Relaxed structures from a DFT study of an adlayer of acac on Al/Sc-terminated Al3Sc(111)

They can include metastable forms and reference structures, such as a clean host or a free molecule. Learned potentials proposed many of the starting structures, and made any amorphous part.

A slab (Al84C30H42O12Sc28), relaxed in rev-vdW-DF2 with the first 56 atoms held:
196
Lattice="15.3199 0 0 -7.66 13.2674 0 0 0 27.5" pbc="T T F"
Sc 0 0 6
Al 7.66 0 6
Al 2.736 0.948 6
Al 10.396 0.948 6
Sc 5.471 1.895 6
Al 13.131 1.895 6
Al 0.547 2.843 6
Al 8.207 2.843 6
Al 3.283 3.791 6
Sc 10.943 3.791 6
Al -1.641 4.738 6
Al 6.019 4.738 6
Sc 1.094 5.686 6
Al 8.754 5.686 6
Al -3.83 6.634 6
Al 3.83 6.634 6
Al -1.094 7.581 6
Sc 6.566 7.581 6
Al 1.641 8.529 6
Al 9.301 8.529 6
Sc -3.283 9.477 6
Al 4.377 9.477 6
Al -0.547 10.424 6
Al 7.113 10.424 6
Al -5.471 11.372 6
Sc 2.189 11.372 6
Al -2.736 12.32 6
Al 4.924 12.32 6
Al 6.019 0.316 8.364
Al 13.678 0.316 8.364
Al 1.094 1.264 8.364
Sc 8.754 1.264 8.364
Al 3.83 2.211 8.364
Al 11.49 2.211 8.364
Sc -1.094 3.159 8.364
Al 6.566 3.159 8.364
Al 1.641 4.107 8.364
Al 9.301 4.107 8.364
Sc 4.377 5.054 8.364
Al 12.037 5.054 8.364
Al -0.547 6.002 8.364
Al 7.113 6.002 8.364
Al 2.189 6.95 8.364
Sc 9.848 6.95 8.364
Al -2.736 7.897 8.364
Al 4.924 7.897 8.364
Sc 0 8.845 8.364
Al 7.66 8.845 8.364
Al -4.924 9.793 8.364
Al 2.736 9.793 8.364
Al -2.189 10.74 8.364
Sc 5.471 10.74 8.364
Al 0.547 11.688 8.364
Al 8.207 11.688 8.364
Sc -4.377 12.636 8.364
Al 3.283 12.636 8.364
Al 4.376 0.644 10.731
Al -0.532 1.597 10.717
Al 7.077 1.582 10.713
Al 9.87 2.528 10.704
Al 12.63 3.461 10.716
Al -0.001 4.403 10.719
Sc 7.658 4.445 10.741
Al 2.721 5.364 10.728
Al 10.424 5.362 10.717
Al 0.567 7.296 10.749
Al -4.362 8.189 10.74
Sc 3.312 8.202 10.697
Al -1.666 9.14 10.731
Sc 8.707 10.079 10.705
Al 3.777 11.107 10.733
Sc -1.106 11.955 10.712
Al 6.557 12.035 10.728
Al 4.912 3.496 10.806
Sc -2.132 6.334 10.771
Al 8.203 7.256 10.8
Al 5.999 9.196 10.818
Al 1.126 10.108 10.763
Al -3.848 11.031 10.766
Al -5.994 12.929 10.763
Al 1.633 12.959 10.786
Sc 12.011 0.64 10.87
Sc 2.214 2.506 10.873
Al 5.463 6.317 10.858
Al 7.575 0.056 12.938
Al 8.178 2.782 12.901
Al 11.457 6.519 13.034
Al 9.443 8.447 13.016
Al 1.681 8.543 13.026
Al 4.293 9.681 12.967
Al -0.475 10.305 13.021
Al -5.506 11.264 13.036
Al -2.766 12.299 13.032
Sc 0.118 0.046 13.107
Al 13.317 1.915 13.08
Al 0.469 2.977 13.091
Sc 10.963 3.694 13.09
Al -1.694 4.639 13.053
Sc 1.014 5.744 13.08
Sc 5.412 1.858 13.15
Al 5.991 4.759 13.227
Al 8.911 5.681 13.2
Al 3.73 6.627 13.203
Sc 6.551 7.644 13.233
Sc -3.236 9.455 13.189
Al 7.11 10.562 13.192
Al -1.057 7.624 13.315
Sc 2.119 11.423 13.27
Al 2.854 0.734 13.404
Al 10.135 0.981 13.448
Al 5.071 12.363 13.431
Al 3.24 3.99 13.457
O 6.809 3.087 14.278
O 6.713 5.854 14.55
O 4.735 7.693 14.496
O -2.614 11.067 14.528
O 3.954 1.663 14.644
O 7.082 9.215 14.619
O 0.271 11.001 14.64
O 1.475 0.564 14.695
O 10.735 2.323 14.686
O -0.199 6.51 14.695
O -2.312 8.178 14.708
O 2.671 12.892 14.723
C 8.056 5.555 15.11
C 4.063 12.813 15.234
C 3.365 2.879 15.252
C 7.469 3.128 15.52
H 8.603 7.629 15.553
C 1.304 1.449 15.733
C 11.602 2.05 15.718
H 8.007 1.058 15.753
C 4.695 7.912 15.823
H 3.893 10.709 15.799
C -2.483 11.467 15.808
C 12.071 0.803 15.939
H 5.208 3.95 15.852
H 12.36 4.05 15.928
C 8.073 4.278 15.86
C 6.756 9.342 15.914
C -0.017 11.001 15.937
H 14.553 1.032 15.976
C 2.119 2.502 15.955
C -0.486 6.329 15.979
C -2.415 7.883 16.003
C 8.497 6.659 16.058
H 2.576 7.779 16.093
H -4.46 8.468 16.081
H -3.799 13.14 16.06
H 0.067 4.296 16.152
H 7.712 11.229 16.208
H -4.6 11.564 16.168
C 4.234 11.666 16.219
C 7.46 1.853 16.293
C 4.318 3.476 16.281
H 6.433 1.485 16.444
H 3.451 6.272 16.383
H 5.306 11.556 16.438
C -3.676 12.106 16.435
H 1.385 5.421 16.484
H 9.489 6.396 16.46
C 3.507 7.364 16.529
C 5.667 8.671 16.47
H 1.804 10.032 16.477
C -1.28 11.298 16.468
C 0.142 1.101 16.598
C 11.931 3.244 16.556
C 0.305 5.263 16.64
C -1.536 6.993 16.609
C -3.559 8.502 16.722
H 8.693 9.839 16.674
C 7.659 10.234 16.691
H 12.738 0.693 16.795
H 1.862 3.113 16.821
H 3.787 4.258 16.846
H 8.633 4.269 16.8
H 7.791 6.767 16.903
H -3.356 9.564 16.937
C 1.14 10.827 16.855
H 1.733 11.754 16.886
H 4.637 2.709 17.012
H 11.018 3.653 17.022
H 0.292 0.117 17.077
H 3.719 11.849 17.179
H 7.937 1.998 17.272
H 12.65 2.99 17.347
H -0.021 1.853 17.382
H 5.518 8.814 17.542
H -1.297 11.475 17.546
H -3.568 12.155 17.528
H 3.534 7.586 17.604
H 0.094 5.189 17.715
H -1.698 6.772 17.664
H -3.765 7.988 17.671
H 7.333 10.351 17.733
H 0.813 10.579 17.873

A slab (Al84C30H42O12Sc28), relaxed in rev-vdW-DF2 with the first 56 atoms held:
196
Lattice="15.3199 0 0 -7.66 13.2674 0 0 0 27.5" pbc="T T F"
Sc 0 0 6
Al 7.66 0 6
Al 2.736 0.948 6
Al 10.396 0.948 6
Sc 5.471 1.895 6
Al 13.131 1.895 6
Al 0.547 2.843 6
Al 8.207 2.843 6
Al 3.283 3.791 6
Sc 10.943 3.791 6
Al -1.641 4.738 6
Al 6.019 4.738 6
Sc 1.094 5.686 6
Al 8.754 5.686 6
Al -3.83 6.634 6
Al 3.83 6.634 6
Al -1.094 7.581 6
Sc 6.566 7.581 6
Al 1.641 8.529 6
Al 9.301 8.529 6
Sc -3.283 9.477 6
Al 4.377 9.477 6
Al -0.547 10.424 6
Al 7.113 10.424 6
Al -5.471 11.372 6
Sc 2.189 11.372 6
Al -2.736 12.32 6
Al 4.924 12.32 6
Al 6.019 0.316 8.364
Al 13.678 0.316 8.364
Al 1.094 1.264 8.364
Sc 8.754 1.264 8.364
Al 3.83 2.211 8.364
Al 11.49 2.211 8.364
Sc -1.094 3.159 8.364
Al 6.566 3.159 8.364
Al 1.641 4.107 8.364
Al 9.301 4.107 8.364
Sc 4.377 5.054 8.364
Al 12.037 5.054 8.364
Al -0.547 6.002 8.364
Al 7.113 6.002 8.364
Al 2.189 6.95 8.364
Sc 9.848 6.95 8.364
Al -2.736 7.897 8.364
Al 4.924 7.897 8.364
Sc 0 8.845 8.364
Al 7.66 8.845 8.364
Al -4.924 9.793 8.364
Al 2.736 9.793 8.364
Al -2.189 10.74 8.364
Sc 5.471 10.74 8.364
Al 0.547 11.688 8.364
Al 8.207 11.688 8.364
Sc -4.377 12.636 8.364
Al 3.283 12.636 8.364
Al 4.365 0.651 10.732
Al -0.542 1.594 10.714
Al 7.072 1.568 10.728
Al 9.873 2.535 10.703
Al 12.628 3.458 10.725
Al -0.007 4.411 10.721
Al 2.718 5.374 10.726
Al 10.425 5.361 10.718
Al 0.57 7.303 10.741
Al -4.349 8.2 10.744
Sc 3.31 8.212 10.68
Al 1.129 10.129 10.716
Sc 8.717 10.081 10.705
Al 3.824 11.084 10.698
Sc -1.126 11.953 10.73
Al 6.561 12.032 10.717
Al 4.907 3.496 10.805
Sc 7.656 4.441 10.754
Sc -2.132 6.341 10.771
Al 5.468 6.321 10.85
Al 8.218 7.256 10.799
Al -1.629 9.151 10.797
Al 6.009 9.187 10.814
Al -3.846 11.04 10.786
Al -6.004 12.936 10.759
Al 1.608 12.972 10.759
Sc 12 0.618 10.875
Sc 2.201 2.515 10.873
Al 8.173 2.782 12.926
Al 11.45 6.527 13.038
Al 9.451 8.463 13.019
Al 1.688 8.611 12.988
Al 4.33 9.615 12.997
Al -5.513 11.287 13.034
Al -0.098 13.261 12.995
Sc 0.09 0.055 13.105
Al 13.307 1.908 13.063
Al 0.46 2.997 13.09
Sc 10.962 3.712 13.103
Al -1.691 4.657 13.062
Sc 1.014 5.778 13.085
Al 3.732 6.659 13.148
Sc 2.249 11.477 13.094
Al -2.81 12.318 13.097
Sc 5.404 1.862 13.153
Al 5.97 4.769 13.217
Al 8.912 5.693 13.241
Sc 6.593 7.64 13.22
Sc -3.23 9.489 13.204
Al -0.371 10.386 13.236
Al 7.115 10.569 13.167
Al -1.052 7.627 13.299
Al 2.816 0.775 13.395
Al 10.137 1.031 13.369
Al 3.239 4.024 13.429
Al 5.073 12.305 13.515
O 6.79 3.094 14.284
O 4.696 7.881 14.394
O 3.913 1.72 14.623
O 6.638 5.869 14.558
O 7.091 9.261 14.592
O -2.751 11.139 14.627
O 2.531 12.929 14.607
O 1.434 0.602 14.692
O 10.847 2.294 14.653
O -0.167 6.573 14.703
O -2.312 8.192 14.655
C 7.985 5.593 15.127
O -0.144 10.23 15.055
C 3.327 2.932 15.234
C 3.849 12.705 15.236
C 7.446 3.148 15.527
H 8.495 7.672 15.601
C 1.247 1.514 15.706
C 11.612 1.936 15.736
H 3.363 10.63 15.704
H 7.992 1.079 15.769
H 5.179 3.974 15.849
C 4.669 8.024 15.751
C 2.069 2.565 15.92
C 8.025 4.31 15.871
C 6.715 9.454 15.871
C -2.681 11.486 15.926
H 3.896 0.069 16.042
C 11.94 0.647 15.979
H 14.482 1.109 15.953
H 12.586 3.833 15.986
C -0.48 6.401 15.99
C -2.441 7.915 15.961
H 2.554 7.853 16.014
H -4.546 8.162 15.979
C 8.377 6.698 16.095
H 7.605 11.376 16.14
H -4.774 11.891 16.139
H 0.06 4.368 16.201
H 3.444 6.338 16.204
C 3.681 11.555 16.215
C 7.448 1.877 16.306
C 4.278 3.517 16.273
C -0.489 10.362 16.297
C 3.492 7.42 16.419
C 5.619 8.786 16.414
H 6.421 1.51 16.468
H 1.385 5.491 16.527
H 9.349 6.441 16.544
C -3.803 12.313 16.455
C 0.073 1.193 16.57
C 12.014 3.098 16.586
C -1.563 7.036 16.586
C -3.674 8.437 16.602
H 8.629 10.029 16.641
C 7.582 10.387 16.638
C 0.302 5.341 16.673
H -3.666 9.539 16.665
C -1.636 11.064 16.721
H 4.633 11.334 16.72
H 1.804 3.192 16.771
H 3.755 4.31 16.83
H 8.581 4.31 16.814
H 12.564 0.461 16.856
H 7.632 6.795 16.906
H 4.578 2.746 17.008
H 11.121 3.623 16.964
H 2.927 11.821 16.979
H 0.22 0.223 17.076
H 1.476 10.122 17.12
H 0.467 8.662 17.154
H -0.087 1.966 17.334
H 7.929 2.03 17.282
C 0.452 9.76 17.293
H 12.627 2.778 17.44
H 3.521 7.572 17.507
H 5.457 8.916 17.486
H -1.747 6.814 17.637
H -3.806 8.031 17.614
H -3.762 12.379 17.551
H 0.081 5.287 17.747
H 7.238 10.513 17.673
H -1.724 11.262 17.791
H 0.155 9.978 18.327

A slab (Al84C35H49O14Sc28), relaxed in rev-vdW-DF2 with the first 56 atoms held:
210
Lattice="15.3199 0 0 -7.66 13.2674 0 0 0 27.5" pbc="T T F"
Sc 0 0 6
Al 7.66 0 6
Al 2.736 0.948 6
Al 10.396 0.948 6
Sc 5.471 1.895 6
Al 13.131 1.895 6
Al 0.547 2.843 6
Al 8.207 2.843 6
Al 3.283 3.791 6
Sc 10.943 3.791 6
Al -1.641 4.738 6
Al 6.019 4.738 6
Sc 1.094 5.686 6
Al 8.754 5.686 6
Al -3.83 6.634 6
Al 3.83 6.634 6
Al -1.094 7.581 6
Sc 6.566 7.581 6
Al 1.641 8.529 6
Al 9.301 8.529 6
Sc -3.283 9.477 6
Al 4.377 9.477 6
Al -0.547 10.424 6
Al 7.113 10.424 6
Al -5.471 11.372 6
Sc 2.189 11.372 6
Al -2.736 12.32 6
Al 4.924 12.32 6
Al 6.019 0.316 8.364
Al 13.678 0.316 8.364
Al 1.094 1.264 8.364
Sc 8.754 1.264 8.364
Al 3.83 2.211 8.364
Al 11.49 2.211 8.364
Sc -1.094 3.159 8.364
Al 6.566 3.159 8.364
Al 1.641 4.107 8.364
Al 9.301 4.107 8.364
Sc 4.377 5.054 8.364
Al 12.037 5.054 8.364
Al -0.547 6.002 8.364
Al 7.113 6.002 8.364
Al 2.189 6.95 8.364
Sc 9.848 6.95 8.364
Al -2.736 7.897 8.364
Al 4.924 7.897 8.364
Sc 0 8.845 8.364
Al 7.66 8.845 8.364
Al -4.924 9.793 8.364
Al 2.736 9.793 8.364
Al -2.189 10.74 8.364
Sc 5.471 10.74 8.364
Al 0.547 11.688 8.364
Al 8.207 11.688 8.364
Sc -4.377 12.636 8.364
Al 3.283 12.636 8.364
Sc 11.992 0.592 10.743
Al 9.821 2.52 10.711
Sc 2.175 2.555 10.698
Al 4.937 3.441 10.737
Al 10.406 5.377 10.703
Al 5.494 6.366 10.742
Sc 3.243 8.219 10.72
Al 6.05 9.12 10.716
Al -1.635 9.186 10.74
Sc 8.782 10.158 10.712
Al -3.812 11.049 10.712
Al 6.593 12.011 10.734
Al 1.631 12.935 10.722
Al 4.376 0.644 10.831
Al -0.582 1.525 10.769
Al 7.129 1.603 10.779
Al 12.629 3.434 10.761
Al 0.017 4.431 10.76
Sc 7.648 4.46 10.772
Sc -2.204 6.327 10.823
Al 0.573 7.2 10.76
Al -4.399 8.213 10.778
Al 1.046 10.079 10.835
Al 3.864 11.043 10.793
Sc -1.119 12.042 10.751
Al -6.004 12.97 10.841
Al 2.783 5.367 10.928
Al 8.208 7.292 10.862
Al 4.541 9.386 12.928
Al 7.85 0.027 13.026
Al 2.746 0.986 13.038
Al 0.365 2.754 13.012
Sc 10.971 3.8 13.011
Al 5.831 4.779 13.017
Al -0.932 7.721 13.013
Al 7.021 10.364 12.996
Al 13.053 1.853 13.098
Al 8.303 2.864 13.06
Al -1.594 4.627 13.104
Al 3.966 6.705 13.115
Al 9.316 8.594 13.058
Al -0.642 10.478 13.139
Al 5.013 12.257 13.091
Al 3.327 3.682 13.18
Al 8.877 5.664 13.168
Al 1.688 8.484 13.232
Sc -3.256 9.414 13.153
Al -5.356 11.332 13.216
Sc 2.228 11.371 13.185
Al 11.408 6.631 13.279
Al -2.812 12.254 13.281
Sc 5.569 1.877 13.412
Sc 1.036 5.613 13.47
Sc 7.685 13.221 13.476
Al 10.303 1.094 13.629
Sc 6.705 7.558 13.71
O 12.194 5.079 14.394
O 2.634 7.154 14.489
O 1.895 9.794 14.604
O 3.761 12.154 14.592
O 2.153 4.141 14.66
O -3.332 7.819 14.709
O -6.537 11.773 14.7
O 5.389 0.159 14.754
O 7.838 6.029 14.753
O 5.897 2.806 15.279
O 0.232 6.056 15.34
O 14.87 0.607 15.398
O 10.004 1.158 15.459
O 6.543 8.24 15.656
H 6.025 11.226 15.729
C 12.247 5.029 15.768
C 2.933 7.346 15.831
H -4.954 10.065 15.817
H 1.979 1.617 15.875
H 3.587 2.329 15.93
C 1.984 3.751 15.935
H 9.972 4.69 15.856
H 4.884 6.478 15.945
C 1.825 9.583 15.94
H 4.773 10.004 15.867
C 4.059 12.026 15.898
H -1.863 3.284 15.997
H 8.5 3.712 15.969
C 8.174 5.836 16.029
C -3.121 7.518 15.995
H -2.14 11.169 15.966
C -6.491 11.527 16.008
C 5.483 0.026 16.07
H 11.727 2.946 16.071
H 8.78 9.396 16.134
C 5.065 11.005 16.237
C 2.568 2.439 16.324
C 8.982 4.63 16.345
H 3.588 5.341 16.328
C 12.491 3.688 16.361
C 3.897 6.393 16.436
C -5.872 10.235 16.404
H -0.042 10.486 16.407
C 5.93 2.433 16.51
C 0.564 5.714 16.538
C -3.09 6.205 16.483
C 2.427 8.457 16.496
H -1.735 9.043 16.481
H 1.312 11.617 16.481
C 15.141 0.259 16.61
C 10.284 0.669 16.628
H -3.631 11.853 16.64
C -2.531 11.96 16.623
C 1.022 10.576 16.701
C 1.274 4.524 16.831
C 6.936 7.838 16.823
H -3.412 9.481 16.839
C 5.799 1.086 16.906
C -2.7 8.648 16.861
C -7.068 12.39 16.93
C 3.481 12.849 16.851
C 7.732 6.698 17.022
H 6.387 4.436 17.162
H 5.234 10.972 17.319
H 2.571 2.309 17.416
H 9.144 4.546 17.429
H -0.105 7.578 17.35
H 12.529 3.753 17.459
H 4.028 6.611 17.506
H -5.66 10.19 17.481
H 13.467 1.143 17.608
H 8.539 1.409 17.611
H -0.398 2.156 17.578
C 5.971 3.505 17.564
H -2.999 6.107 17.565
H 2.525 8.45 17.585
H -2.152 11.825 17.645
C 14.566 1.119 17.699
C 0.055 6.545 17.683
C 9.627 1.361 17.788
H 1.101 10.408 17.786
H 9.985 2.4 17.869
H 4.939 3.724 17.895
H 1.306 4.207 17.876
H -2.558 8.329 17.902
H 3.704 12.605 17.892
H 5.831 0.87 17.976
H 8.015 6.452 18.046
C 6.511 8.646 18.018
H 5.413 8.735 18.045
H 6.914 9.669 17.952
H -6.955 12.132 17.984
H -0.906 6.15 18.051
H 6.541 3.19 18.451
H 0.766 6.538 18.522
H 9.82 0.844 18.737
H 14.839 0.759 18.7
H 6.857 8.19 18.955

A slab (Al84C35H49O14Sc28), relaxed in rev-vdW-DF2 with the first 56 atoms held:
210
Lattice="15.3199 0 0 -7.66 13.2674 0 0 0 27.5" pbc="T T F"
Sc 0 0 6
Al 7.66 0 6
Al 2.736 0.948 6
Al 10.396 0.948 6
Sc 5.471 1.895 6
Al 13.131 1.895 6
Al 0.547 2.843 6
Al 8.207 2.843 6
Al 3.283 3.791 6
Sc 10.943 3.791 6
Al -1.641 4.738 6
Al 6.019 4.738 6
Sc 1.094 5.686 6
Al 8.754 5.686 6
Al -3.83 6.634 6
Al 3.83 6.634 6
Al -1.094 7.581 6
Sc 6.566 7.581 6
Al 1.641 8.529 6
Al 9.301 8.529 6
Sc -3.283 9.477 6
Al 4.377 9.477 6
Al -0.547 10.424 6
Al 7.113 10.424 6
Al -5.471 11.372 6
Sc 2.189 11.372 6
Al -2.736 12.32 6
Al 4.924 12.32 6
Al 6.019 0.316 8.364
Al 13.678 0.316 8.364
Al 1.094 1.264 8.364
Sc 8.754 1.264 8.364
Al 3.83 2.211 8.364
Al 11.49 2.211 8.364
Sc -1.094 3.159 8.364
Al 6.566 3.159 8.364
Al 1.641 4.107 8.364
Al 9.301 4.107 8.364
Sc 4.377 5.054 8.364
Al 12.037 5.054 8.364
Al -0.547 6.002 8.364
Al 7.113 6.002 8.364
Al 2.189 6.95 8.364
Sc 9.848 6.95 8.364
Al -2.736 7.897 8.364
Al 4.924 7.897 8.364
Sc 0 8.845 8.364
Al 7.66 8.845 8.364
Al -4.924 9.793 8.364
Al 2.736 9.793 8.364
Al -2.189 10.74 8.364
Sc 5.471 10.74 8.364
Al 0.547 11.688 8.364
Al 8.207 11.688 8.364
Sc -4.377 12.636 8.364
Al 3.283 12.636 8.364
Sc 12.064 0.639 10.738
Al 4.413 0.652 10.718
Al 7.066 1.586 10.723
Sc 2.206 2.514 10.725
Al 9.882 2.533 10.742
Al 12.541 3.512 10.718
Sc 7.678 4.408 10.692
Al 2.693 5.364 10.707
Sc -2.227 6.34 10.725
Al 5.52 6.319 10.744
Sc 3.328 8.186 10.745
Sc 8.752 10.094 10.705
Al 3.77 11.073 10.716
Al -6.065 12.955 10.719
Al -0.521 1.605 10.789
Al 4.91 3.522 10.839
Al -0.023 4.453 10.831
Al 10.372 5.35 10.846
Al 0.527 7.269 10.823
Al 8.186 7.294 10.77
Al -4.337 8.238 10.781
Al -1.62 9.134 10.775
Al 1.101 10.057 10.787
Al -3.817 11.088 10.789
Sc -1.07 11.964 10.792
Al 6.563 12.06 10.836
Al 1.621 13.007 10.798
Al 6 9.24 10.867
Al -5.512 11.443 12.925
Al 2.769 0.791 12.968
Al 10.446 1.002 13.039
Al 13.214 2.127 12.999
Al 8.206 2.694 12.953
Al -1.687 4.805 13.02
Al 3.876 6.405 12.959
Al 7.615 0.084 13.121
Al 0.555 2.915 13.1
Al 6.081 4.813 13.088
Al 8.686 5.709 13.108
Al 1.694 8.502 13.061
Al 9.308 8.454 13.113
Al 7.137 10.606 13.118
Al -2.764 12.4 13.116
Al 3.195 3.786 13.196
Al 11.364 6.635 13.205
Sc 6.53 7.647 13.244
Sc -3.208 9.5 13.222
Al 4.303 9.565 13.191
Al -0.421 10.237 13.192
Sc 2.087 11.432 13.204
Al 4.846 12.262 13.184
Sc 5.457 1.957 13.38
Sc 1.153 5.714 13.352
Sc -0.042 0.144 13.522
Sc 10.881 3.763 13.508
O -0.849 5.927 14.446
Al -0.721 7.888 14.492
O 8.021 8.549 14.514
O -2.742 11.128 14.54
O 0.827 12.598 14.547
O -2.531 8.061 14.648
O 5.089 8.568 14.629
O 3.897 2.748 14.676
O 9.306 4.787 14.702
O 5.807 13.025 14.709
C 0.287 11.281 14.985
C 7.682 9.882 15.062
C -3.405 7.004 15.224
H -5.521 10.459 15.227
H 2.386 10.55 15.233
O 6.307 1.661 15.251
O 1.782 6.259 15.263
O 0.686 0.367 15.469
O 11.335 3.114 15.458
C -1.47 5.44 15.637
H 10.307 8.404 15.604
H -0.449 3.56 15.775
C 5.362 9.228 15.812
C 8.875 10.421 15.829
C 1.429 10.681 15.793
C -2.176 11.393 15.759
H 2.021 4.007 15.95
C -0.847 11.47 15.943
H 3.776 11.902 15.943
H 11.106 0.366 15.983
C 3.696 2.692 15.992
C 8.982 4.801 15.987
H 6.865 5.124 15.957
C -2.663 5.969 15.956
H 7.824 6.615 16.012
H 4.354 6.651 15.99
C 6.543 9.843 15.991
C 5.526 13.089 16.001
H 1.616 2.314 16.125
C -4.39 7.687 16.146
O -0.326 8.003 16.241
H 1.176 9.681 16.156
H 8.672 11.436 16.179
C 2.337 3.081 16.448
C -0.725 4.42 16.414
H 3.878 5.011 16.38
C 7.774 5.58 16.394
C 2.278 6.474 16.425
H 3.313 9.001 16.441
C 4.109 12.849 16.389
C 5.97 1.813 16.48
H -3.88 12.422 16.528
C 10.868 3.308 16.635
H 10.261 6.951 16.614
C 0.214 0.274 16.666
C 3.704 6.058 16.658
H 9.075 9.783 16.711
H 1.662 11.34 16.652
H 0.198 4.838 16.841
C -3.186 11.623 16.838
C 14.17 0.075 16.946
C 4.687 2.264 16.864
C 9.733 4.098 16.917
H -3.15 5.574 16.851
H -3.85 8.227 16.95
C 4.301 9.199 16.871
H 6.665 10.393 16.931
H -3.788 10.714 17.002
H -0.536 11.706 16.971
H 7.576 0.613 17.22
H -1.354 4.056 17.238
C 0.313 7.759 17.345
H 4.271 10.155 17.414
H 2.206 0.497 17.466
C 7.028 1.523 17.505
H 12.513 2.191 17.454
H 7.764 2.346 17.501
H 2.286 3.203 17.539
H 7.67 5.6 17.487
C 1.544 7.113 17.455
H 3.991 12.802 17.48
H 4.493 8.411 17.614
H 4.021 6.209 17.699
C 1.185 0.321 17.823
C 11.581 2.657 17.795
H -2.705 11.91 17.783
H 4.452 2.292 17.93
H 13.867 0.058 17.995
H 9.428 4.18 17.962
H 10.943 1.884 18.255
H 2.001 7.116 18.445
H -0.547 9.381 18.445
H -6.494 12.632 18.372
H 0.912 1.111 18.541
H 6.616 1.422 18.518
H 11.805 3.396 18.581
C -0.374 8.299 18.568
H -1.369 7.83 18.654
H 0.193 8.116 19.489
